Relaxed crystal structures

SnGeTe3 (P-31m), relaxed in r2SCAN:
{"group": "P-31m", "cell": {"a": 7.194, "c": 7.445}, "sites": [["Sn", "2c", "1/3", "2/3", 0], ["Ge", "2e", 0, 0, 0.1633], ["Te", "6k", 0.3425, 0, 0.2684]]}

SnGeTe3 (P21/c), relaxed in r2SCAN:
{"group": "P2_1/c", "cell": {"a": 8.023, "b": 11.364, "c": 7.973, "beta": 104.92}, "sites": [["Sn", "4e", 0.6311, 0.4003, 0.7261], ["Ge", "4e", 0.1796, 0.2979, 0.4873], ["Te", "4e", 0.9832, 0.3029, 0.1647], ["Te", "4e", 0.2792, 0.5071, 0.6062], ["Te", "4e", 0.4675, 0.1847, 0.5451]]}
